Relaxed structures: I4/mmm Ba2ZrO4(001) on P63/mmc InSe(0001)

5 cells of Ba2ZrO4(001) on 6 of InSe(0001), with [010] along [11-20]; the film is strained by +0.1% and −3.7% in the plane and +1.5% along its normal. The learned potential PET-MAD placed the film on the substrate, for up to three pairs of terminations. DFT then relaxed up to 6 Å on each side of the interface, with the rest of the substrate held and the rest of the film rigid, and the same atoms of each slab alone.

The strained slab of I4/mmm Ba2ZrO4(001) alone (30 Ba, 60 O and 15 Zr atoms), relaxed in r2SCAN+rVV10:
105
Lattice="4.0256 0 0 0 20.9178 0 0 0 32" pbc="T T F"
O 2.264 2.502 7.091
O 2.265 6.686 7.091
O 2.263 10.869 7.091
O 2.265 15.055 7.091
O 2.265 19.236 7.091
Ba 0.25 0.424 7.184
Ba 0.25 4.607 7.183
Ba 0.25 8.791 7.183
Ba 0.251 12.974 7.183
Ba 0.251 17.159 7.183
O 2.264 0.414 9.173
O 0.251 2.498 9.193
Zr 2.264 2.51 9.18
O 2.264 4.598 9.172
O 0.251 6.683 9.191
Zr 2.264 6.693 9.179
O 2.264 8.781 9.173
O 0.25 10.866 9.194
Zr 2.263 10.876 9.18
O 2.264 12.965 9.17
O 0.251 15.049 9.193
Zr 2.264 15.06 9.178
O 2.264 17.148 9.173
O 0.251 19.234 9.193
Zr 2.264 19.243 9.18
Ba 0.251 0.417 11.227
Ba 0.251 4.601 11.227
Ba 0.251 8.784 11.227
Ba 0.252 12.969 11.227
Ba 0.252 17.151 11.227
O 2.263 2.509 11.338
O 2.264 6.691 11.338
O 2.263 10.876 11.338
O 2.263 15.058 11.339
O 2.264 19.242 11.338
O 0.253 0.419 13.862
O 0.253 4.602 13.862
O 0.253 8.786 13.862
O 0.253 12.969 13.862
O 0.253 17.153 13.862
Ba 2.265 2.511 13.977
Ba 2.265 6.694 13.977
Ba 2.265 10.878 13.977
Ba 2.265 15.062 13.977
Ba 2.265 19.245 13.977
Zr 0.252 0.419 16.001
O 2.265 0.419 16.001
O 0.253 2.511 16.002
Zr 0.252 4.603 16.001
O 2.265 4.603 16.001
O 0.253 6.694 16.002
Zr 0.252 8.786 16.001
O 2.265 8.786 16.001
O 0.253 10.878 16.002
Zr 0.252 12.97 16.001
O 2.265 12.97 16.001
O 0.253 15.062 16.002
Zr 0.252 17.153 16.001
O 2.265 17.153 16.001
O 0.253 19.245 16.002
Ba 2.265 2.511 18.025
Ba 2.265 6.694 18.025
Ba 2.265 10.878 18.025
Ba 2.265 15.061 18.025
Ba 2.265 19.245 18.025
O 0.252 0.419 18.141
O 0.252 4.602 18.141
O 0.252 8.786 18.141
O 0.252 12.969 18.141
O 0.252 17.153 18.141
O 2.262 2.518 20.653
O 2.262 6.702 20.653
O 2.262 10.886 20.653
O 2.262 15.069 20.653
O 2.262 19.253 20.653
Ba 0.249 0.419 20.773
Ba 0.249 4.602 20.773
Ba 0.249 8.786 20.773
Ba 0.249 12.97 20.773
Ba 0.249 17.153 20.773
O 2.261 0.419 22.826
O 0.249 2.496 22.801
Zr 2.261 2.513 22.818
O 2.261 4.602 22.826
O 0.249 6.68 22.801
Zr 2.261 6.697 22.818
O 2.261 8.786 22.826
O 0.249 10.863 22.801
Zr 2.261 10.88 22.818
O 2.261 12.97 22.826
O 0.249 15.047 22.801
Zr 2.261 15.064 22.818
O 2.261 17.153 22.826
O 0.249 19.23 22.801
Zr 2.261 19.247 22.818
Ba 0.253 0.421 24.814
Ba 0.253 4.604 24.814
Ba 0.253 8.788 24.814
Ba 0.253 12.972 24.814
Ba 0.253 17.155 24.814
O 2.258 2.515 24.904
O 2.258 6.698 24.904
O 2.258 10.882 24.904
O 2.258 15.066 24.904
O 2.258 19.249 24.904
